Relaxed structures: Pbca PdSe2(001) on F-43m BN(100)

2 cells of PdSe2(001) on 10 of BN(100), with [1-10] along [02-1]; the film is strained by −1.2% and −3.3% in the plane and +4.2% along its normal. The learned potential PET-MAD placed the film on the substrate, for up to three pairs of terminations. DFT then relaxed up to 6 Å on each side of the interface, with the rest of the substrate held and the rest of the film rigid, and the same atoms of each slab alone.

The strained slab of Pbca PdSe2(001) alone (24 Pd and 48 Se atoms), relaxed in r2SCAN+rVV10:
72
Lattice="-2.5531 7.6592 0 -7.6592 -2.5531 0 0 0 34.56" pbc="T T F"
Se -5.264 -1.388 6.495
Se -2.545 0.442 6.495
Se -7.651 2.996 6.495
Se -2.712 3.718 6.495
Pd -8.094 0.772 7.32
Pd -4.225 2.03 7.32
Pd -9.331 4.583 7.32
Pd -5.541 5.878 7.32
Se -5.789 0.337 8.041
Se -0.85 1.058 8.041
Se -5.957 3.611 8.041
Se -3.236 5.444 8.041
Se -3.255 -0.974 10.465
Se -8.361 1.579 10.465
Se -3.421 2.301 10.463
Se -8.528 4.854 10.463
Pd -5.543 -0.558 11.231
Pd -1.717 0.721 11.23
Pd -6.823 3.274 11.23
Pd -2.99 4.548 11.231
Se -7.829 -0.145 12.006
Se -5.115 1.688 12.007
Se -5.276 4.961 12.006
Se -2.562 6.794 12.007
Se -5.279 -1.42 14.488
Se -2.563 0.407 14.485
Se -7.669 2.96 14.485
Se -2.726 3.686 14.488
Pd -8.099 0.716 15.263
Pd -4.268 1.994 15.266
Pd -9.374 4.547 15.266
Pd -5.546 5.822 15.263
Se -5.815 0.303 16.043
Se -0.874 1.023 16.043
Se -5.98 3.576 16.043
Se -3.262 5.409 16.043
Se -3.257 -0.975 18.52
Se -8.363 1.578 18.52
Se -3.425 2.304 18.517
Se -8.531 4.857 18.517
Pd -5.543 -0.558 19.298
Pd -1.717 0.721 19.297
Pd -6.823 3.274 19.297
Pd -2.99 4.548 19.298
Se -7.829 -0.145 20.073
Se -5.115 1.688 20.074
Se -5.276 4.961 20.073
Se -2.562 6.794 20.074
Se -5.279 -1.42 22.555
Se -2.563 0.407 22.552
Se -7.669 2.96 22.552
Se -2.726 3.686 22.555
Pd -8.099 0.716 23.33
Pd -4.268 1.994 23.333
Pd -9.374 4.547 23.333
Pd -5.546 5.822 23.33
Se -5.812 0.293 24.095
Se -0.876 1.014 24.094
Se -5.982 3.567 24.094
Se -3.259 5.399 24.095
Se -3.237 -0.946 26.497
Se -8.343 1.607 26.497
Se -3.405 2.328 26.495
Se -8.511 4.881 26.495
Pd -5.54 -0.507 27.215
Pd -1.673 0.752 27.215
Pd -6.779 3.305 27.215
Pd -2.987 4.599 27.215
Se -7.821 -0.103 28.039
Se -5.088 1.722 28.035
Se -5.267 5.003 28.039
Se -2.535 6.828 28.035
